Relaxed surfaces of TiSiAl2 (I4/mmm)

Miller indices refer to the conventional cell with roughly a = 3.7 Å, c = 8.6 Å. A slab's termination, or an adsorbate's site, needn't be the most stable one. Unless it was free, the lattice is the bulk crystal's, which may come from another functional.

A (100) slab (14 Al, 7 Si and 7 Ti atoms), relaxed in r2SCAN:
28
Lattice="3.7227 0 0 0 8.5529 0 0 0 25.8682" pbc="T T F"
Al 1.861 2.215 7.267
Al 1.861 6.338 7.267
Si 0 4.276 7.416
Ti 0 0 7.522
Si 1.861 0 9.209
Al 0 2.198 9.172
Al 0 6.355 9.172
Ti 1.861 4.276 9.314
Ti 0 0 11.097
Al 1.861 2.127 11.063
Si 0 4.276 11.097
Al 1.861 6.426 11.063
Si 1.861 0 12.934
Al 0 2.141 12.934
Ti 1.861 4.276 12.934
Al 0 6.412 12.934
Ti 0 0 14.771
Al 1.861 2.127 14.805
Si 0 4.276 14.772
Al 1.861 6.426 14.805
Ti 1.861 4.276 16.555
Si 1.861 0 16.659
Al 0 2.198 16.696
Al 0 6.355 16.696
Ti 0 0 18.346
Si 0 4.276 18.452
Al 1.861 2.215 18.601
Al 1.861 6.338 18.601

A (101) slab (20 Al, 10 Si and 10 Ti atoms), relaxed in r2SCAN:
40
Lattice="5.0217 0 0 -2.2619 6.9151 0 0 0 31.7671" pbc="T T F"
Si 1.607 5.367 7.582
Al 2.597 3.054 8.12
Al -1.143 6.39 8.137
Ti 3.504 0.548 9.113
Ti -0.048 4.079 9.187
Al 1.031 1.601 9.737
Al 2.465 5.015 9.969
Si 3.582 2.577 10.705
Si -0.085 6.049 10.76
Al 4.757 0.148 11.596
Al 1.099 3.525 11.616
Ti 2.245 1.116 12.462
Ti -1.395 4.561 12.489
Al -0.27 2.105 13.333
Al 1.127 5.569 13.299
Si 2.249 3.11 14.173
Si -1.394 6.57 14.17
Al 3.387 0.642 15.036
Al -0.241 4.116 15.027
Ti 0.882 1.652 15.884
Ti 2.262 5.11 15.884
Al 3.398 2.663 16.731
Al -0.257 6.103 16.74
Si 4.537 0.195 17.595
Si 0.897 3.649 17.597
Al 2.034 1.199 18.434
Al 3.397 4.65 18.468
Ti -0.481 2.188 19.305
Ti 0.897 5.658 19.279
Al 2.028 3.156 20.172
Al -1.597 6.695 20.151
Si -0.413 4.171 21.007
Si 3.204 0.727 21.062
Al 2.058 5.204 21.798
Al 0.733 1.703 22.03
Ti -0.45 6.14 22.58
Ti 3.282 2.757 22.654
Al 4.189 0.25 23.648
Al 0.645 3.829 23.63
Si 2.917 4.852 24.185

A (111) slab (36 Al, 18 Si and 18 Ti atoms), relaxed in r2SCAN:
72
Lattice="5.2648 0 0 0 17.8977 0 0 0 26.0216" pbc="T T F"
Si 2.632 17.459 7.26
Ti 0 17.657 7.525
Al 1.292 15.294 7.928
Al 3.973 15.294 7.928
Al 1.318 6.419 8.02
Al 3.947 6.419 8.02
Si 0 3.966 8.536
Si 2.632 12.757 8.455
Ti 2.632 4.034 8.748
Ti 0 12.897 8.733
Al 1.316 1.652 9.024
Al 3.948 1.652 9.024
Al 1.302 10.56 9.186
Al 3.962 10.56 9.186
Si 2.632 8.223 9.568
Ti 0 8.095 9.898
Si 0 16.941 9.872
Ti 2.632 17.014 9.913
Al 1.315 5.704 10.513
Al 3.95 5.704 10.513
Al 1.327 14.602 10.478
Al 3.938 14.602 10.478
Si 2.632 3.232 11.14
Si 0 12.155 11.129
Ti 0 3.274 11.192
Ti 2.632 12.208 11.174
Al 1.31 0.872 11.679
Al 3.954 0.872 11.679
Al 1.323 9.812 11.766
Al 3.942 9.812 11.766
Si 0 7.42 12.356
Ti 2.632 7.408 12.38
Ti 0 16.332 12.376
Si 2.632 16.333 12.367
Al 1.317 4.969 13.011
Al 3.948 4.969 13.011
Al 1.31 13.918 13.011
Al 3.955 13.918 13.011
Ti 2.632 2.531 13.642
Ti 0 11.504 13.646
Si 0 2.519 13.666
Si 2.632 11.504 13.655
Al 1.323 0.126 14.256
Al 3.942 0.126 14.256
Al 1.31 9.067 14.343
Al 3.954 9.067 14.343
Ti 0 6.665 14.83
Ti 2.632 15.628 14.847
Si 2.632 6.706 14.881
Si 0 15.682 14.893
Al 1.315 4.235 15.509
Al 3.95 4.235 15.509
Al 1.327 13.234 15.543
Al 3.938 13.234 15.543
Ti 0 1.844 16.124
Ti 2.632 10.823 16.109
Si 0 10.896 16.15
Si 2.632 1.716 16.453
Al 1.302 17.277 16.836
Al 3.962 17.277 16.836
Al 1.316 8.287 16.997
Al 3.948 8.287 16.997
Ti 2.632 5.905 17.274
Ti 0 14.94 17.289
Si 0 5.973 17.486
Si 2.632 15.079 17.566
Al 1.318 3.52 18.002
Al 3.947 3.52 18.002
Al 1.292 12.542 18.094
Al 3.973 12.542 18.094
Ti 0 10.179 18.497
Si 2.632 10.378 18.761

A (111) slab (18 Al, 9 Si and 9 Ti atoms), relaxed in r2SCAN with the first 16 atoms held:
36
Lattice="5.2648 0 0 -2.6324 8.9489 0 0 0 25.3926" pbc="T T F"
Al -1.316 5.744 10.495
Al 1.316 5.744 10.495
Ti 0 3.313 11.124
Si 2.632 3.313 11.124
Al 1.316 0.882 11.753
Al 3.949 0.882 11.753
Si 0 7.4 12.382
Ti 2.632 7.4 12.382
Al -1.316 4.969 13.011
Al 1.316 4.969 13.011
Si 0 2.539 13.64
Ti 2.632 2.539 13.64
Al 1.316 0.108 14.269
Al 3.949 0.108 14.269
Ti 0 6.626 14.898
Si 2.632 6.626 14.898
Si 0 8.543 7.267
Ti 2.632 8.77 7.518
Al -1.341 6.408 7.932
Al 1.341 6.408 7.932
Si 0 3.962 8.445
Ti 2.632 4.021 8.742
Al 1.317 1.661 9.083
Al 3.947 1.661 9.083
Ti 0 8.125 9.934
Si 2.632 8.078 9.884
Al 1.314 4.218 15.516
Al 3.95 4.218 15.516
Ti 0 1.841 16.126
Si 2.632 1.691 16.477
Al -1.331 8.286 16.85
Al 1.331 8.286 16.85
Ti 2.632 5.912 17.307
Si 0 6.089 17.584
Al 1.318 3.538 18.01
Al 3.947 3.538 18.01

A (118) slab (22 Al, 11 Si and 11 Ti atoms), relaxed in r2SCAN with the first 20 atoms held:
44
Lattice="5.2648 0 0 2.6324 11.3648 0 0 0 26.0912" pbc="T T F"
Ti 2.632 0.779 10.817
Si 5.265 0.779 10.817
Al 1.316 5.242 11.312
Al 3.949 5.242 11.312
Ti 2.632 9.705 11.807
Si 5.265 9.705 11.807
Al 1.316 2.804 12.303
Al 3.949 2.804 12.303
Si 2.632 7.266 12.798
Ti 5.265 7.266 12.798
Al 1.316 0.365 13.293
Al 3.949 0.365 13.293
Ti 2.632 4.828 13.789
Si 5.265 4.828 13.789
Al 3.949 9.291 14.284
Al 6.581 9.291 14.284
Si 2.632 2.389 14.779
Ti 5.265 2.389 14.779
Al 3.949 6.852 15.274
Al 6.581 6.852 15.274
Al 1.286 3.886 7.248
Al 3.979 3.886 7.248
Al 1.315 1.282 8.342
Al 3.949 1.282 8.342
Si 5.265 5.706 8.687
Ti 2.632 5.551 8.931
Al 3.958 10.164 9.371
Al 6.572 10.164 9.371
Si 2.632 3.172 9.733
Ti 5.265 3.207 9.835
Al 3.939 7.646 10.239
Al 6.591 7.646 10.239
Ti 5.265 11.298 15.843
Si 5.265 0.08 16.215
Al 1.326 4.423 16.223
Al 3.939 4.423 16.223
Ti 2.632 8.874 16.762
Si 5.265 8.864 16.83
Al 1.354 1.999 17.316
Al 3.91 1.999 17.316
Ti 5.265 6.467 17.717
Si 2.632 6.594 17.934
Si 5.265 3.97 18.628
Ti 2.632 4.208 18.602

A (114) slab (28 Al, 14 Si and 14 Ti atoms), relaxed in r2SCAN:
56
Lattice="5.2648 0 0 0 13.5655 0 0 0 26.3178" pbc="T T F"
Si 2.632 0.213 7.468
Ti 0 13.468 7.52
Al 1.317 9.259 8.022
Al 3.948 9.259 8.022
Al 1.285 2.4 8.152
Al 3.98 2.4 8.152
Si 2.632 4.6 8.728
Si 0 11.37 8.821
Ti 2.632 11.55 8.994
Ti 0 4.615 9.07
Al 1.302 7.057 9.679
Al 3.962 7.057 9.679
Al 1.306 0.324 9.887
Al 3.958 0.324 9.887
Si 2.632 9.385 10.483
Si 0 2.619 10.639
Ti 0 9.46 10.649
Ti 2.632 2.664 10.699
Al 1.32 5.052 11.457
Al 3.945 5.052 11.457
Al 1.31 11.831 11.499
Al 3.955 11.831 11.499
Si 0 7.401 12.212
Ti 2.632 7.428 12.281
Ti 0 0.634 12.368
Si 2.632 0.632 12.356
Al 1.312 3.023 13.159
Al 3.953 3.023 13.159
Al 1.312 9.806 13.159
Al 3.953 9.806 13.159
Ti 0 5.411 13.95
Si 2.632 5.413 13.962
Ti 2.632 12.183 14.037
Si 0 12.211 14.106
Al 1.31 7.781 14.819
Al 3.955 7.781 14.819
Al 1.32 0.994 14.861
Al 3.945 0.994 14.861
Ti 2.632 3.381 15.619
Si 0 3.427 15.679
Ti 0 10.151 15.669
Si 2.632 10.226 15.835
Al 1.306 5.721 16.431
Al 3.958 5.721 16.431
Al 1.302 12.554 16.639
Al 3.962 12.554 16.639
Ti 0 1.431 17.248
Ti 2.632 8.061 17.323
Si 0 8.241 17.497
Si 2.632 1.446 17.59
Al 1.285 3.646 18.166
Al 3.98 3.646 18.166
Al 1.317 10.352 18.296
Al 3.948 10.352 18.296
Si 2.632 5.833 18.85
Ti 0 6.143 18.797

A (114) slab (14 Al, 7 Si and 7 Ti atoms), relaxed in r2SCAN with the first 12 atoms held:
28
Lattice="5.2648 0 0 2.6324 6.7828 0 0 0 25.488" pbc="T T F"
Si 2.632 5.393 10.669
Ti 5.265 5.393 10.669
Al 1.316 0.98 11.499
Al 3.949 0.98 11.499
Ti 2.632 3.349 12.329
Si 5.265 3.349 12.329
Al 3.949 5.719 13.159
Al 6.581 5.719 13.159
Si 2.632 1.306 13.989
Ti 5.265 1.306 13.989
Al 3.949 3.676 14.819
Al 6.581 3.676 14.819
Si 5.265 2.852 7.425
Ti 2.632 2.57 7.499
Al 3.909 5.049 8.115
Al 6.621 5.049 8.115
Si 2.632 0.375 8.658
Ti 5.265 0.637 8.967
Al 1.326 3.027 9.857
Al 3.939 3.027 9.857
Ti 5.265 6.079 15.614
Si 2.632 6.2 15.817
Al 1.335 1.658 16.579
Al 3.929 1.658 16.579
Ti 2.632 4.066 17.178
Si 5.265 4.009 17.433
Al 3.969 6.182 18.26
Al 6.56 6.182 18.26
